Relaxed point defects in FeCo8 (I4/mmm)

Each is one defect in a periodic cell, named by the atoms that it adds and removes. Nearby atoms may have rearranged, and its site needn't be the most stable one. Unless it was free, the lattice is the bulk crystal's, which may come from another functional.

Cd in place of one Fe atom (CdCo64Fe7, net moment 136.4 μB), relaxed in r2SCAN:
72
Lattice="7.4824 0 -7.0456 0 -7.4824 -7.0456 -7.4824 0 -7.0456" pbc="T T T"
Co 0 -4.955 -17.615
Co -3.721 -6.26 -15.858
Co 3.721 -6.26 -15.858
Co -1.261 -6.221 -15.866
Co 1.261 -6.221 -15.866
Co -1.222 -3.761 -15.858
Co 1.222 -3.761 -15.858
Co -2.467 -5.016 -14.091
Co 0 -4.986 -14.091
Co 2.467 -5.016 -14.091
Co 0 -2.593 -14.091
Co -3.721 -6.26 -12.325
Co 3.721 -6.26 -12.325
Co -6.173 -6.173 -12.287
Co -1.261 -6.221 -12.316
Co 1.261 -6.221 -12.316
Co 6.173 -6.173 -12.287
Co -1.222 -3.761 -12.325
Co 1.222 -3.761 -12.325
Fe -3.741 -3.741 -12.346
Fe 3.741 -3.741 -12.346
Co -1.309 -1.309 -12.287
Co 1.309 -1.309 -12.287
Co -4.999 -4.999 -10.563
Co -2.483 -4.999 -10.574
Co 0 -4.955 -10.567
Co 2.483 -4.999 -10.574
Co 4.999 -4.999 -10.563
Co -4.999 -2.483 -10.574
Co -2.483 -2.483 -10.563
Co 0 -2.527 -10.57
Co 2.483 -2.483 -10.563
Co 4.999 -2.483 -10.574
Co -2.527 0 -10.57
Fe 0 0 -10.588
Co 2.527 0 -10.57
Co -1.309 -6.173 -8.85
Co 1.309 -6.173 -8.85
Fe -3.741 -3.741 -8.79
Co -1.222 -3.721 -8.812
Co 1.222 -3.721 -8.812
Fe 3.741 -3.741 -8.79
Co -6.173 -1.309 -8.85
Co -1.261 -1.261 -8.821
Co 1.261 -1.261 -8.821
Co 6.173 -1.309 -8.85
Co -3.721 -1.222 -8.812
Co 3.721 -1.222 -8.812
Co -2.477 -5.005 -7.046
Co 2.477 -5.005 -7.046
Co 0 -4.889 -7.046
Co -5.005 -2.477 -7.046
Co -2.467 -2.467 -7.046
Co 0 -2.496 -7.046
Co 2.467 -2.467 -7.046
Co 5.005 -2.477 -7.046
Co -4.889 0 -7.046
Co -2.496 0 -7.046
Fe 0 0 -7.046
Co 2.496 0 -7.046
Co 4.889 0 -7.046
Co -1.222 -3.721 -5.279
Co 1.222 -3.721 -5.279
Co -1.261 -1.261 -5.271
Co 1.261 -1.261 -5.271
Co -3.721 -1.222 -5.279
Co 3.721 -1.222 -5.279
Co 0 -2.527 -3.522
Co -2.527 0 -3.522
Fe 0 0 -3.503
Co 2.527 0 -3.522
Cd 0 0 0

Cd in place of one Co atom (CdCo63Fe8, net moment 137.1 μB), relaxed in r2SCAN:
72
Lattice="7.4824 0 -7.0456 0 -7.4824 -7.0456 -7.4824 0 -7.0456" pbc="T T T"
Co -0.012 -4.956 -17.611
Co -3.696 -6.301 -15.906
Co 3.734 -6.251 -15.866
Co -1.247 -6.211 -15.857
Co 1.274 -6.21 -15.867
Co -1.197 -3.734 -15.854
Co 1.233 -3.75 -15.866
Fe -7.479 -7.481 -14.09
Co -2.523 -7.467 -14.09
Fe 0.003 -7.481 -14.09
Co 2.521 -7.457 -14.09
Co 4.96 -7.472 -14.09
Cd -4.997 -4.999 -14.09
Co -2.388 -4.995 -14.09
Co 0.027 -4.963 -14.09
Co 2.477 -5.007 -14.09
Co 4.98 -4.999 -14.09
Co -2.474 -2.476 -14.09
Co 0.012 -2.524 -14.09
Co 2.485 -2.504 -14.09
Co -6.278 -6.28 -12.259
Co -3.696 -6.301 -12.275
Co 3.734 -6.251 -12.314
Co -1.247 -6.211 -12.323
Co 1.274 -6.21 -12.312
Co 6.193 -6.209 -12.324
Fe -3.687 -3.689 -12.266
Co -1.197 -3.734 -12.326
Co 1.233 -3.75 -12.314
Fe 3.739 -3.745 -12.302
Co -1.258 -1.26 -12.344
Co 1.276 -1.291 -12.324
Co -5.01 -5.012 -10.597
Co -2.463 -5.004 -10.568
Co -0.012 -4.956 -10.569
Co 5.019 -5.004 -10.566
Co -5.003 -2.465 -10.568
Co -2.454 -2.455 -10.561
Co 0 -2.513 -10.572
Co 2.48 -2.464 -10.566
Co 5.029 -2.455 -10.574
Co -2.512 -0.001 -10.572
Fe -0.007 -0.008 -10.561
Co 2.527 -0.013 -10.566
Co 2.472 -5.012 -10.538
Co 1.204 -6.28 -8.875
Co 1.183 -3.698 -8.86
Fe 3.796 -3.688 -8.869
Co -1.29 -6.209 -8.811
Fe -3.744 -3.745 -8.832
Co -1.238 -3.734 -8.815
Co -6.207 -1.291 -8.811
Co -1.259 -1.261 -8.789
Co 6.224 -1.26 -8.79
Co -3.732 -1.24 -8.815
Co 1.273 -1.248 -8.811
Co 3.75 -1.198 -8.808
Co -0.097 -4.964 -7.045
Co -2.468 -2.47 -7.044
Co 0.017 -2.525 -7.044
Co 2.489 -2.389 -7.044
Co -4.962 -0.099 -7.045
Co -1.238 -3.734 -5.274
Co -1.259 -1.261 -5.3
Co -3.732 -1.24 -5.274
Co 1.273 -1.248 -5.278
Co 3.75 -1.198 -5.28
Co 1.183 -3.698 -5.229
Co 0 -2.514 -3.517
Co -2.512 -0.001 -3.517
Fe -0.007 -0.009 -3.528
Co 2.527 -0.013 -3.523
